Relaxed structures from a DFT study of these cases:
- tetrakis(ethylmethylamido)hafnium adsorbed on a full inhibitor layer of butanethiol (bound by BuSH + OH* → C4H9S* + H2O; 3.3 per nm²) on amorphous HfO2 with 6.7 OH per nm²
- the reaction Hf(NEtMe)4 → HfC12H32N4(H)* (in which the surface's O-H bond parts, with what it took from the surface in brackets; Hf(NEtMe)4 = tetrakis(ethylmethylamido)hafnium) at a full inhibitor layer of butanethiol (bound by BuSH + OH* → C4H9S* + H2O; 3.3 per nm²) on amorphous HfO2 with 6.7 OH per nm²
- the reaction [C4H9S]* + Hf(NEtMe)4 → NEtMe* + [C4H9S]Hf(NEtMe)3 (Hf(NEtMe)4 = tetrakis(ethylmethylamido)hafnium) at a full inhibitor layer of butanethiol (bound by BuSH + OH* → C4H9S* + H2O; 3.3 per nm²) on amorphous HfO2 with 6.7 OH per nm²
- the reaction O-H* + Hf(NEtMe)4 → O-Hf(NEtMe)3* + HNEtMe (Hf(NEtMe)4 = tetrakis(ethylmethylamido)hafnium) at a full inhibitor layer of butanethiol (bound by BuSH + OH* → C4H9S* + H2O; 3.3 per nm²) on amorphous HfO2 with 6.7 OH per nm²
- tetrakis(ethylmethylamido)hafnium adsorbed on a full inhibitor layer of butanethiol (bound by BuSH + OH* → C4H9S* + H2O; 3.3 per nm²), less one molecule per cell, on amorphous HfO2 with 6.7 OH per nm²
- the reaction Hf(NEtMe)4 → HfC12H32N4(H)* (in which the surface's O-H bond parts, with what it took from the surface in brackets; Hf(NEtMe)4 = tetrakis(ethylmethylamido)hafnium) at a full inhibitor layer of butanethiol (bound by BuSH + OH* → C4H9S* + H2O; 3.3 per nm²), less one molecule per cell, on amorphous HfO2 with 6.7 OH per nm²
- the reaction O-H* + Hf(NEtMe)4 → O-Hf(NEtMe)3* + HNEtMe (Hf(NEtMe)4 = tetrakis(ethylmethylamido)hafnium) at a full inhibitor layer of butanethiol (bound by BuSH + OH* → C4H9S* + H2O; 3.3 per nm²), less one molecule per cell, on amorphous HfO2 with 6.7 OH per nm²
- the reaction [C4H9S]* + Hf(NEtMe)4 → NEtMe* + [C4H9S]Hf(NEtMe)3 (Hf(NEtMe)4 = tetrakis(ethylmethylamido)hafnium) at a full inhibitor layer of butanethiol (bound by BuSH + OH* → C4H9S* + H2O; 3.3 per nm²), less one molecule per cell, on amorphous HfO2 with 6.7 OH per nm²

They can include metastable forms and reference structures, such as a clean host or a free molecule. Learned potentials proposed many of the starting structures, and made any amorphous part.

A slab (C28H78Hf29N4O59S4), relaxed in r2SCAN+rVV10 with the first 49 atoms held:
202
Lattice="11.0452 0 0 -0.3012 10.8186 0 0 0 35" pbc="T T F"
H 3.936 6.808 6
O 4.147 7.473 6.655
H 0.503 1.544 7.021
H 2.618 3.776 7.005
O 1.034 0.885 7.479
O 1.971 3.436 7.627
H 6.892 8.544 7.691
O 1.544 9.102 7.869
O 9.528 8.735 8.066
Hf 3.057 7.979 8.209
H 4.377 10.627 8.22
O 2.018 6.307 8.3
O 4.565 9.685 8.311
O 6.901 8.257 8.61
Hf -0.088 9.996 8.559
O 10.165 4.413 8.75
Hf 2.333 1.742 8.914
O 4.261 1.958 8.916
Hf 1.026 4.792 8.981
H 6.879 6.044 8.958
O 9.872 0.572 9.287
O 6.962 5.309 9.578
O 7.571 2.533 9.751
Hf 8.725 8.243 9.782
O 1.72 0.124 9.932
Hf 5.617 9.168 10.042
O 1.548 3.061 10.13
Hf 8.717 4.309 10.109
O 3.958 7.954 10.117
Hf 5.618 2.347 10.356
O 9.403 6.454 10.389
O 10.53 9.066 10.431
O 5.564 0.263 10.567
Hf 8.797 1.012 10.78
O 7.66 9.826 10.836
O 0.983 5.385 10.872
O 5.046 4.194 10.951
O 6.887 7.56 10.973
O 9.74 2.813 11.216
Hf 6.206 5.764 11.69
O 1.466 8.172 11.661
Hf 0.733 10.249 11.7
Hf -0.152 6.857 11.828
Hf 0.517 3.438 11.92
O 7.726 4.499 11.956
O 4.279 2.079 12.061
O 6.846 1.814 12.203
Hf 3.387 7.977 12.179
O 5.192 9.052 12.168
O 9.978 0.184 12.259
O 1.013 1.492 12.365
O 4.208 6.162 12.372
O 10.276 5.04 12.607
O 2.805 10.187 12.599
Hf 5.137 0.316 12.686
Hf 7.386 8.701 12.738
Hf 4.049 3.976 12.825
O 9.408 8.128 12.809
O 2.048 4.071 13.12
O 6.851 6.852 13.397
O 6.683 10.439 13.514
Hf 7.426 3.175 13.57
O 5.812 4.357 13.619
O 0.448 9.904 13.728
O 0.382 6.855 13.928
Hf 10.79 1.067 13.995
O -0.04 3.156 14.215
O 8.863 1.777 14.294
O 3.018 8.086 14.275
O 3.811 2.734 14.536
Hf 10.28 5.152 14.591
O 4.446 0.111 14.659
O 8.278 4.736 14.839
H 4.87 6.883 14.802
Hf 10.155 8.582 14.758
Hf 2.239 10.066 14.757
O 7.877 8.682 14.935
O 6.489 1.871 14.97
Hf 1.917 3.333 15.047
Hf 7.906 0.212 15.137
O 1.561 1.215 15.103
O 3.306 5.194 15.066
Hf 7.473 6.618 15.289
O 9.594 10.508 15.352
Hf 1.939 6.806 15.48
O 5.369 6.674 15.608
O 9.509 6.825 15.647
O 0.834 5.005 15.819
Hf 4.736 1.724 15.948
O 0.943 8.605 15.858
H 6.514 3.585 16.766
Hf 4.324 5.253 16.798
O 3.078 3.208 16.892
O 5.564 3.482 16.889
O 2.916 6.564 17.231
S 3.211 10.603 17.227
S 6.83 0.494 17.402
H 8.688 3.854 17.439
H 0.62 0.877 17.546
H 9.471 5.401 17.707
H 0.038 2.852 17.803
H 2.741 3.18 17.8
S 6.7 6.235 17.787
H 5.624 9.132 17.855
H 7.382 9.145 17.934
H 0.419 10.008 17.917
H 0.627 4.474 18.134
C 8.947 4.587 18.215
H 0.227 6.534 18.229
C 6.483 9.682 18.24
C 0.937 0.179 18.325
H 1.613 8.53 18.526
C 2.421 0.337 18.575
H 9.38 1.052 18.637
C 0.172 3.598 18.594
H 10.288 7.904 18.716
H 2.658 1.38 18.799
C 7.686 5.134 18.857
H 2.589 6.613 18.967
H 9.115 10.167 19.042
C 0.024 7.219 19.055
H 3.716 8.611 19.089
H 5.459 2.86 19.203
C 9.884 3.948 19.232
H 7.03 4.324 19.175
H 0.88 3.198 19.319
C 9.713 0.339 19.392
C 1.267 7.992 19.412
H 2.416 10.58 19.457
C 0.158 0.412 19.609
S 3.818 4.534 19.591
H 9.418 3.061 19.673
H 7.946 5.719 19.746
N 2.396 7.131 19.842
C 6.452 9.84 19.757
H 10.691 6.647 19.903
H 0.417 1.383 20.028
C 3.592 7.994 19.984
H 8.07 8.44 20.008
H 6.954 10.77 20.015
C 4.852 3.103 20.078
H 10.05 4.647 20.056
H 4.48 7.374 20.091
H 5.418 9.963 20.097
H 1.071 8.722 20.195
H 9.167 0.55 20.313
H 4.203 2.244 20.263
H 0.158 10.496 20.365
H 6.526 7.8 20.494
C 7.137 8.706 20.52
H 7.301 2.112 20.557
H 2.091 2.533 20.823
H 3.488 8.633 20.864
H 6.257 4.316 21.161
C 5.73 3.366 21.29
C 6.754 2.258 21.496
H 6.241 1.311 21.693
Hf 2.46 5.614 21.665
H 2.528 0.372 21.819
H 5.189 6.134 21.761
H 10.565 7.958 21.801
C 1.963 2.453 21.905
H 9.645 5.652 22.037
C 7.452 9.105 21.957
H 8.194 9.908 21.979
H 0.893 2.233 22.078
H 5.099 3.48 22.178
H 1.221 8.215 22.24
H 3.842 1.439 22.341
N 0.61 6.203 22.325
C 2.768 1.256 22.415
H 8.288 3.485 22.401
N 2.304 3.734 22.49
H 10.745 4.344 22.463
C 0.331 7.621 22.467
H 7.851 8.268 22.535
H 6.562 9.474 22.474
C 7.737 2.566 22.616
H 5.361 7.66 22.606
H 8.465 1.761 22.742
C 10.505 5.388 22.681
C 5.021 6.623 22.73
N 3.59 6.611 23.005
H 6.918 5.849 23.413
H 2.536 1.025 23.455
H 0.037 7.883 23.491
H 7.223 2.704 23.57
C 5.89 5.93 23.775
C 2.26 3.683 23.944
H 5.521 4.923 23.978
C 10.063 5.507 24.14
C 3.243 7.269 24.244
H 1.322 3.229 24.299
H 3.621 8.303 24.266
H 3.087 3.098 24.37
H 2.321 4.685 24.37
H 9.294 4.763 24.358
H 9.64 6.487 24.363
H 2.161 7.301 24.364
H 5.914 6.484 24.714
H -0.139 5.336 24.811
H 3.656 6.755 25.121

A slab (C28H78Hf29N4O59S4), relaxed in r2SCAN+rVV10 with the first 49 atoms held:
202
Lattice="11.0452 0 0 -0.3012 10.8186 0 0 0 35" pbc="T T F"
H 3.936 6.808 6
O 4.147 7.473 6.655
H 0.503 1.544 7.021
H 2.618 3.776 7.005
O 1.034 0.885 7.479
O 1.971 3.436 7.627
H 6.892 8.544 7.691
O 1.544 9.102 7.869
O 9.528 8.735 8.066
Hf 3.057 7.979 8.209
H 4.377 10.627 8.22
O 2.018 6.307 8.3
O 4.565 9.685 8.311
O 6.901 8.257 8.61
Hf -0.088 9.996 8.559
O 10.165 4.413 8.75
Hf 2.333 1.742 8.914
O 4.261 1.958 8.916
Hf 1.026 4.792 8.981
H 6.879 6.044 8.958
O 9.872 0.572 9.287
O 6.962 5.309 9.578
O 7.571 2.533 9.751
Hf 8.725 8.243 9.782
O 1.72 0.124 9.932
Hf 5.617 9.168 10.042
O 1.548 3.061 10.13
Hf 8.717 4.309 10.109
O 3.958 7.954 10.117
Hf 5.618 2.347 10.356
O 9.403 6.454 10.389
O 10.53 9.066 10.431
O 5.564 0.263 10.567
Hf 8.797 1.012 10.78
O 7.66 9.826 10.836
O 0.983 5.385 10.872
O 5.046 4.194 10.951
O 6.887 7.56 10.973
O 9.74 2.813 11.216
Hf 6.206 5.764 11.69
O 1.466 8.172 11.661
Hf 0.733 10.249 11.7
Hf -0.152 6.857 11.828
Hf 0.517 3.438 11.92
O 7.726 4.499 11.956
O 4.279 2.079 12.061
O 6.846 1.814 12.203
Hf 3.387 7.977 12.179
O 5.192 9.052 12.168
O 9.978 0.195 12.254
O 1.016 1.505 12.366
O 4.182 6.15 12.369
O 10.28 5.031 12.602
O 2.803 10.191 12.59
Hf 5.131 0.313 12.682
Hf 7.377 8.708 12.74
Hf 4.027 3.958 12.799
O 9.391 8.121 12.796
O 2.044 4.145 13.197
O 6.827 6.862 13.404
O 6.666 10.448 13.534
Hf 7.39 3.18 13.589
O 5.779 4.378 13.601
O 0.422 9.901 13.709
O 0.376 6.857 13.908
Hf 10.781 1.077 13.994
O 3.019 8.067 14.246
O 8.845 1.787 14.282
O -0.023 3.151 14.253
O 4.417 0.186 14.642
O 3.798 2.807 14.562
Hf 10.265 5.136 14.588
Hf 10.13 8.603 14.749
Hf 2.218 10.102 14.734
O 8.264 4.741 14.813
O 7.882 8.697 14.922
O 6.488 1.92 15.044
O 1.562 1.171 15.082
Hf 1.925 3.35 15.148
H 4.864 7.309 15.139
Hf 7.888 0.232 15.152
Hf 7.485 6.634 15.282
O 9.576 10.53 15.349
Hf 1.886 6.832 15.409
O 3.216 5.188 15.534
O 9.503 6.829 15.614
O 5.457 6.927 15.809
O 0.899 8.615 15.834
O 0.769 5.036 15.867
Hf 4.684 1.751 15.996
H 6.366 3.674 16.749
H 8.819 3.532 16.836
O 5.411 3.608 16.858
O 2.948 2.771 16.961
Hf 4.449 5.514 17.084
O 3.041 7.213 17.07
H 10.478 1.705 17.21
S 3.184 10.408 17.164
S 6.765 0.478 17.417
H 3.204 8.125 17.366
H 0.215 3.277 17.526
H 2.518 2.351 17.71
S 6.938 6.165 17.821
C 10.475 2.588 17.856
C 9.124 3.29 17.861
H 5.889 9.005 17.931
H 1.502 0.641 18.054
H 8.366 2.597 18.242
H 2.004 4.759 18.223
H 9.733 5.334 18.263
H 1.227 9.727 18.315
C 1.841 10.629 18.37
C 6.263 9.849 18.514
H 8.229 8.979 18.575
C 9.125 4.546 18.722
H 10.741 2.258 18.866
N 3.824 5.399 19.031
H 1.554 7.069 19.043
C 7.733 5.067 19.05
H 7.035 4.242 19.229
C 2.412 5.077 19.191
H 5.473 10.138 19.213
C 7.534 9.477 19.262
H 8.038 10.378 19.623
H 3.439 0.878 19.713
H 9.61 4.303 19.678
C 1.531 6.211 19.719
C 2.736 0.039 19.753
H 0.496 5.871 19.81
H 2.31 4.201 19.86
H 6.901 1.441 19.969
H 7.763 5.664 19.963
H 3.025 9.974 20.027
H 6.612 7.72 20.058
H 5.478 5.882 20.22
C 4.392 5.968 20.231
H -0.127 9.685 20.252
H 4.142 7.035 20.369
H 9.123 7.522 20.442
C 7.213 8.552 20.432
H 1.093 1.179 20.542
H 1.857 6.547 20.705
C 1.697 0.311 20.833
H 9.415 1.189 20.757
C 6.652 1.631 21.017
S 5.167 2.714 20.966
H 4.039 5.434 21.125
C 8.449 8.022 21.144
H 6.576 9.091 21.145
C 0.494 9.937 21.115
H 8.052 3.234 21.254
H 1.088 9.051 21.36
H 6.398 0.668 21.471
H 9.013 8.829 21.615
H 2.225 0.602 21.75
C 7.824 2.276 21.734
C 9.076 1.41 21.776
H 8.184 7.302 21.924
H 1.458 4.623 22.032
H -0.178 10.13 21.954
H 10.464 3.04 22.055
H 8.838 0.443 22.235
H 4.115 10.415 22.212
H 1.968 2.992 22.461
H 0.035 1.494 22.639
C 10.183 2.107 22.552
H 7.531 2.521 22.762
H 6.338 5.27 22.809
C 1.839 4.009 22.859
H 2.685 6.526 22.962
H 5.077 9.306 23.209
C 4.276 10.05 23.229
Hf 4.559 3.137 23.327
N 3.1 4.515 23.369
H 9.85 2.36 23.561
H 1.06 3.948 23.628
H 7.846 4.816 23.59
H 3.365 9.545 23.557
H 5.887 0.834 23.804
C 6.786 5.031 23.783
C 3.069 5.904 23.786
H 4.098 6.229 23.967
C 4.939 0.388 24.157
N 3.939 1.445 24.238
H 2.158 0.283 24.31
N 6.083 3.918 24.4
H 6.732 5.937 24.406
C 2.704 1.051 24.875
H 1.186 5.901 24.878
H 2.043 1.914 24.977
C 2.236 6.153 25.039
H 5.157 0.003 25.166
H 7.944 2.014 25.207
H 2.281 7.206 25.326
H 8.696 3.605 25.372
C 6.547 3.584 25.736
C 7.932 2.943 25.781
H 2.887 0.648 25.882
H 2.61 5.551 25.869
H 5.821 2.898 26.183
H 6.55 4.491 26.36
H 8.211 2.711 26.812

A slab (C15H45Hf28NO59S3), relaxed in r2SCAN+rVV10 with the first 49 atoms held:
151
Lattice="11.0452 0 0 -0.3012 10.8186 0 0 0 35" pbc="T T F"
H 3.936 6.808 6
O 4.147 7.473 6.655
H 0.503 1.544 7.021
H 2.618 3.776 7.005
O 1.034 0.885 7.479
O 1.971 3.436 7.627
H 6.892 8.544 7.691
O 1.544 9.102 7.869
O 9.528 8.735 8.066
Hf 3.057 7.979 8.209
H 4.377 10.627 8.22
O 2.018 6.307 8.3
O 4.565 9.685 8.311
O 6.901 8.257 8.61
Hf -0.088 9.996 8.559
O 10.165 4.413 8.75
Hf 2.333 1.742 8.914
O 4.261 1.958 8.916
Hf 1.026 4.792 8.981
H 6.879 6.044 8.958
O 9.872 0.572 9.287
O 6.962 5.309 9.578
O 7.571 2.533 9.751
Hf 8.725 8.243 9.782
O 1.72 0.124 9.932
Hf 5.617 9.168 10.042
O 1.548 3.061 10.13
Hf 8.717 4.309 10.109
O 3.958 7.954 10.117
Hf 5.618 2.347 10.356
O 9.403 6.454 10.389
O 10.53 9.066 10.431
O 5.564 0.263 10.567
Hf 8.797 1.012 10.78
O 7.66 9.826 10.836
O 0.983 5.385 10.872
O 5.046 4.194 10.951
O 6.887 7.56 10.973
O 9.74 2.813 11.216
Hf 6.206 5.764 11.69
O 1.466 8.172 11.661
Hf 0.733 10.249 11.7
Hf -0.152 6.857 11.828
Hf 0.517 3.438 11.92
O 7.726 4.499 11.956
O 4.279 2.079 12.061
O 6.846 1.814 12.203
Hf 3.387 7.977 12.179
O 5.192 9.052 12.168
O 9.969 0.192 12.261
O 1.007 1.501 12.363
O 4.183 6.154 12.366
O 10.281 5.033 12.609
O 2.801 10.184 12.589
Hf 5.134 0.317 12.681
Hf 7.382 8.714 12.736
Hf 4.021 3.96 12.796
O 9.399 8.12 12.798
O 2.038 4.136 13.19
O 6.843 6.865 13.395
O 6.664 10.448 13.541
Hf 7.381 3.184 13.595
O 5.775 4.386 13.601
O 0.421 9.896 13.713
O 0.387 6.853 13.913
Hf 10.776 1.073 13.997
O 8.838 1.79 14.287
O -0.028 3.144 14.262
O 3.025 8.06 14.258
O 3.796 2.789 14.532
O 4.415 0.176 14.635
Hf 10.273 5.128 14.593
Hf 10.129 8.605 14.75
Hf 2.221 10.097 14.736
O 8.267 4.747 14.816
O 7.892 8.698 14.916
O 6.468 1.925 15.041
H 4.878 7.315 15.031
O 1.574 1.162 15.07
Hf 1.934 3.321 15.149
Hf 7.877 0.248 15.16
Hf 7.492 6.653 15.275
Hf 1.878 6.838 15.417
O 9.57 10.532 15.353
O 3.255 5.2 15.467
O 9.512 6.828 15.62
O 5.449 6.965 15.736
O 0.904 8.604 15.841
O 0.803 5.035 15.859
Hf 4.642 1.728 15.993
O 5.401 3.623 16.85
H 6.363 3.626 16.775
O 2.897 2.685 16.946
H 8.632 3.638 16.88
Hf 4.46 5.511 16.985
H 10.184 1.729 17.24
O 3.035 7.132 17.157
S 3.161 10.39 17.178
S 6.737 0.553 17.419
H 3.186 8.059 17.421
H 0.052 3.238 17.451
H 3.081 3.372 17.653
C 10.279 2.632 17.848
S 6.879 6.294 17.833
H 1.601 0.889 17.861
C 8.985 3.433 17.898
H 5.935 9.09 18.033
H 9.738 5.461 18.106
H 1.07 9.988 18.238
C 2.077 0.001 18.278
H 1.569 5.43 18.339
H 8.21 2.822 18.372
C 6.242 9.98 18.585
C 9.139 4.737 18.671
N 3.51 4.753 18.711
H 8.268 9.281 18.751
H 10.574 2.317 18.852
C 7.818 5.356 19.099
C 2.184 5.141 19.194
H 5.41 10.266 19.232
H 5.13 3.551 19.316
C 7.497 9.716 19.399
H 7.149 4.585 19.486
H 3.458 0.935 19.62
H 1.699 4.254 19.634
H 9.699 4.53 19.593
C 2.591 0.267 19.687
C 4.261 4.052 19.749
H 2.631 7.168 19.793
H 7.902 10.66 19.779
H 10.509 10.738 19.816
H 7.977 6.078 19.901
H 2.651 10.149 20.127
H 1.276 1.884 20.191
H 3.638 3.282 20.228
C 2.179 6.27 20.218
H 6.705 7.879 20.172
H 4.618 4.719 20.545
H 1.154 6.51 20.513
C 1.544 0.902 20.597
C 7.205 8.771 20.562
H 9.207 7.94 20.675
C 0.29 0.055 20.763
H 2.729 6.002 21.122
H 0.239 9.88 21.144
H 6.489 9.25 21.238
C 8.455 8.378 21.337
H 10.635 0.515 21.464
H 1.994 1.088 21.577
H 8.912 9.247 21.814
H 8.23 7.65 22.119

A molecule (C13H33HfN3S), relaxed in r2SCAN+rVV10:
51
C13H33HfN3S
C 4.84 -0.924 -1.19
C 3.585 -1.572 -1.759
C 2.421 -0.591 -1.856
C 1.169 -1.229 -2.434
S -0.261 -0.08 -2.551
H 5.171 -0.095 -1.819
H 4.653 -0.525 -0.19
H 5.664 -1.636 -1.116
H 3.29 -2.421 -1.131
H 3.798 -1.987 -2.751
H 2.197 -0.192 -0.861
H 2.704 0.268 -2.473
H 0.882 -2.108 -1.851
H 1.354 -1.573 -3.454
Hf -0.986 0.406 -0.238
C -0.999 -3.487 -0.15
C -0.671 -2.279 0.721
N -1.679 -1.23 0.711
C -2.94 -1.6 1.309
H -1.201 -3.168 -1.175
H -1.877 -4.016 0.222
H -0.167 -4.194 -0.16
H -0.476 -2.605 1.756
H 0.283 -1.844 0.371
H -3.46 -2.39 0.753
H -3.601 -0.732 1.346
H -2.801 -1.96 2.339
C 2.415 0.092 2.149
C 1.023 0.717 2.187
N 0.519 1.141 0.891
C 1.211 2.292 0.336
H 3.16 0.789 1.761
H 2.423 -0.798 1.516
H 2.729 -0.201 3.153
H 0.316 -0.007 2.604
H 1.033 1.577 2.875
H 0.748 2.595 -0.611
H 2.267 2.092 0.113
H 1.166 3.154 1.018
C -3.607 3.327 1.177
C -2.578 3.149 0.065
N -2.441 1.78 -0.392
C -3.579 1.278 -1.147
H -3.644 4.369 1.502
H -3.347 2.707 2.037
H -4.609 3.05 0.847
H -1.602 3.485 0.426
H -2.843 3.797 -0.785
H -3.776 1.893 -2.035
H -4.498 1.227 -0.551
H -3.377 0.259 -1.507

A slab (C24H70Hf29N4O60S3), relaxed in r2SCAN+rVV10 with the first 49 atoms held:
190
Lattice="11.0452 0 0 -0.3012 10.8186 0 0 0 35" pbc="T T F"
H 3.936 6.808 6
O 4.147 7.473 6.655
H 0.503 1.544 7.021
H 2.618 3.776 7.005
O 1.034 0.885 7.479
O 1.971 3.436 7.627
H 6.892 8.544 7.691
O 1.544 9.102 7.869
O 9.528 8.735 8.066
Hf 3.057 7.979 8.209
H 4.377 10.627 8.22
O 2.018 6.307 8.3
O 4.565 9.685 8.311
O 6.901 8.257 8.61
Hf -0.088 9.996 8.559
O 10.165 4.413 8.75
Hf 2.333 1.742 8.914
O 4.261 1.958 8.916
Hf 1.026 4.792 8.981
H 6.879 6.044 8.958
O 9.872 0.572 9.287
O 6.962 5.309 9.578
O 7.571 2.533 9.751
Hf 8.725 8.243 9.782
O 1.72 0.124 9.932
Hf 5.617 9.168 10.042
O 1.548 3.061 10.13
Hf 8.717 4.309 10.109
O 3.958 7.954 10.117
Hf 5.618 2.347 10.356
O 9.403 6.454 10.389
O 10.53 9.066 10.431
O 5.564 0.263 10.567
Hf 8.797 1.012 10.78
O 7.66 9.826 10.836
O 0.983 5.385 10.872
O 5.046 4.194 10.951
O 6.887 7.56 10.973
O 9.74 2.813 11.216
Hf 6.206 5.764 11.69
O 1.466 8.172 11.661
Hf 0.733 10.249 11.7
Hf -0.152 6.857 11.828
Hf 0.517 3.438 11.92
O 7.726 4.499 11.956
O 4.279 2.079 12.061
O 6.846 1.814 12.203
Hf 3.387 7.977 12.179
O 5.192 9.052 12.168
O 9.966 0.19 12.263
O 1.004 1.5 12.354
O 4.177 6.15 12.359
O 10.274 5.033 12.605
O 2.801 10.181 12.588
Hf 5.144 0.322 12.682
Hf 7.378 8.712 12.736
Hf 4.02 3.963 12.799
O 9.396 8.119 12.797
O 2.036 4.14 13.187
O 6.823 6.869 13.399
O 6.67 10.448 13.539
Hf 7.375 3.18 13.606
O 5.772 4.387 13.61
O 0.425 9.901 13.711
O 0.396 6.844 13.903
Hf 10.776 1.074 13.992
O -0.032 3.145 14.247
O 8.832 1.784 14.293
O 3.042 8.064 14.266
O 3.783 2.783 14.536
O 4.415 0.163 14.631
Hf 10.268 5.126 14.586
Hf 10.134 8.608 14.739
Hf 2.236 10.079 14.726
O 8.269 4.737 14.835
O 7.894 8.708 14.919
O 1.582 1.175 15.044
O 6.445 1.899 15.025
Hf 1.924 3.328 15.144
Hf 7.88 0.238 15.165
H 4.871 7.478 15.151
Hf 7.494 6.659 15.277
O 3.282 5.205 15.44
Hf 1.888 6.817 15.411
O 9.579 10.533 15.357
O 9.513 6.834 15.595
O 5.458 7.057 15.804
O 0.912 8.59 15.813
O 0.806 5.031 15.85
Hf 4.615 1.712 15.989
H 10.292 2.973 16.828
O 5.355 3.603 16.806
H 6.316 3.553 16.852
Hf 4.522 5.519 16.943
O 2.859 2.715 16.957
H 1.069 0.25 17.109
O 3.008 7.086 17.178
S 3.063 10.418 17.226
S 6.692 0.597 17.397
H 7.928 3.869 17.491
H 3.139 8.009 17.462
H 9.872 5.42 17.652
C 10.161 2.582 17.845
H 2.998 3.252 17.754
S 7.017 6.082 17.779
H 9.19 2.083 17.879
C 1.418 10.805 17.942
H 10.923 1.82 18.006
H 9.892 10.14 18.031
H 0.944 8.731 18.155
C 7.987 4.615 18.289
C 9.451 4.938 18.541
H 6.729 9.277 18.472
H 1.834 0.882 18.551
O 3.834 4.924 18.746
C 0.82 9.654 18.724
C 6.281 10.225 18.778
C 10.275 3.696 18.877
H 9.847 7.783 18.851
H 5.214 10.057 18.945
H 0.278 4.001 18.97
C 10.377 9.868 18.977
H 7.494 4.216 19.179
H 3.243 5.582 19.204
H 9.531 5.664 19.353
H 3.451 1.503 19.456
C 9.727 8.618 19.546
H 4.815 2.592 19.643
H 2.991 8.121 19.599
H 0.997 6.621 19.709
H 8.659 8.748 19.716
H 1.342 9.52 19.676
H 10.235 10.72 19.652
H 8.335 0.057 19.833
H 9.975 3.311 19.859
C 6.959 10.79 20.016
H 6.902 0.991 20.19
C 4.082 1.997 20.206
H 4.46 7.623 20.41
H 7.854 6.655 20.533
C 3.371 7.71 20.546
H 10.182 8.328 20.496
H 1.687 0.569 20.717
H 4.639 1.2 20.729
C 1.377 6.321 20.699
H 0.731 2.054 20.813
N 2.825 6.378 20.766
H 1.037 5.297 20.889
H 6.853 8.88 21.009
N 3.345 2.828 21.137
H 7.835 3.583 21.235
Hf 4.024 4.745 21.312
C 6.701 9.938 21.253
C 1.34 1.353 21.39
H 0.881 6.961 21.442
H 3.421 9.714 21.37
H 6.341 2.686 21.488
N 6.075 4.768 21.511
H 5.65 10.033 21.543
C 7.947 6.427 21.596
H 8.716 5.659 21.717
C 3.089 8.714 21.661
C 6.878 3.593 21.777
H 2.019 8.781 21.875
H 0.704 0.88 22.144
C 2.507 2.075 22.052
H 5.88 6.776 22.053
H 8.294 7.323 22.116
C 6.61 5.958 22.155
H 8.652 10.171 22.165
C 7.6 10.332 22.417
H 3.118 1.328 22.591
H 3.6 8.432 22.583
H 7.779 0.572 22.663
H 2.125 2.771 22.802
H 7.121 3.503 22.849
H 6.712 5.783 23.241
N 3.59 4.916 23.301
H 2.17 6.42 23.275
H 7.375 9.753 23.315
H 4.771 3.203 23.623
C 2.697 5.811 24.011
C 4.248 3.976 24.194
H 4.205 7.282 24.52
H 1.931 5.228 24.552
H 3.52 3.463 24.841
H 4.989 4.452 24.849
C 3.397 6.732 25.01
H 2.691 7.454 25.426
H 3.829 6.176 25.843
